Crystal record: LiCaScF6 (P3)

LiCaScF6 was built from NaCaLuF6 (P3; itself a constructed crystal) by replacing Lu by Sc, then replacing Na by Li.

The geometry is from PBEsol (our DFT code, 420 eV cutoff) under symmetry constraints. Values from the hybrid HSE06 (our DFT code) and the machine-learned potential PET-MAD-S 1.6 follow a separate relaxation.

Computing times, on virtual CPUs of a shared AMD EPYC server
Method | k-points | One run
PBEsol (our DFT code) | 6×6×8 | 19 s on 1 CPU
r2SCAN (our DFT code) | 6×6×8 | 25 s on 1 CPU
MVS (VASP) | 6×6×8 | not given
DD-RSH-CAM (our DFT code) | 3×3×5 | 53 s on 1 CPU
HSE06 (our DFT code) | 3×3×5 | 46 s on 1 CPU
RPA@r2SCAN (VASP) | n/a | not given
PET-MAD-S 1.6 | n/a | under 1 s on 1 CPU
One run is the wall time to compute the 9-atom cell from scratch, at fixed geometry with those k-points, plus any analysis of its bands, orbitals and charges, which differs between methods. One run of DD-RSH-CAM (our DFT code) leaves out the run for its permittivity. Semilocal runs correct the energies, forces and stresses of HSE06 (our DFT code) for a coarse k-mesh, and a single run's time leaves them out. The RPA's time for a cell covers about twenty starts of its program, on the primitive cell and several k-meshes, which count as one run.

A machine-learned potential finds that this structure, once disturbed, distorts and gains at least 28 meV per atom. The HSE06 k-mesh is coarse, which can put its gap about 0.05 eV off.

Property | Method and value
Band gap (eV) | PBEsol gives 6.51, HSE06 gives 8.87
Formation energy (eV/atom) | PBEsol gives −3.686, HSE06 gives −3.819, PET-MAD-S 1.6 gives −3.995
Volume per atom (Å³) | PBEsol gives 10.48, HSE06 gives 10.69, PET-MAD-S 1.6 gives 10.50
Mean static permittivity | PBEsol gives 16.0
Bulk modulus (GPa) | PBEsol gives 93, HSE06 gives 89, PET-MAD-S 1.6 gives 95
Mean electronic permittivity | PBEsol gives 2.65

In PBEsol the gap is indirect; the valence edge is mainly F p; the conduction edge is mainly Sc d. The hybrid DD-RSH-CAM in our DFT code disagrees on the band gap, giving 13.33 eV.

At 0 K, PBEsol finds no imaginary vibration at the zone centre. The RPA's numerical error is about 5 meV per atom in a crystal with a clear gap and 15 in one without, or at times three times that, so it doesn't resolve smaller differences. In RPA@r2SCAN (VASP), at the PBEsol geometry and so with some strain energy, this crystal's formation energy from the elements is −3.893 eV/atom.

data_LiCaScF6
_symmetry_space_group_name_H-M 'P3'
_symmetry_Int_Tables_number 143
_cell_length_a 5.621
_cell_length_b 5.621
_cell_length_c 3.446
_cell_angle_alpha 90
_cell_angle_beta 90
_cell_angle_gamma 120
loop_
_atom_site_label
_atom_site_fract_x
_atom_site_fract_y
_atom_site_fract_z
F1 0.313 0.3701 0.7344
F2 0.3922 0.0987 0.2241
Li1 0 0 0.9856
Ca1 0.3333 0.6667 0.2376
Sc1 0.6667 0.3333 0.7262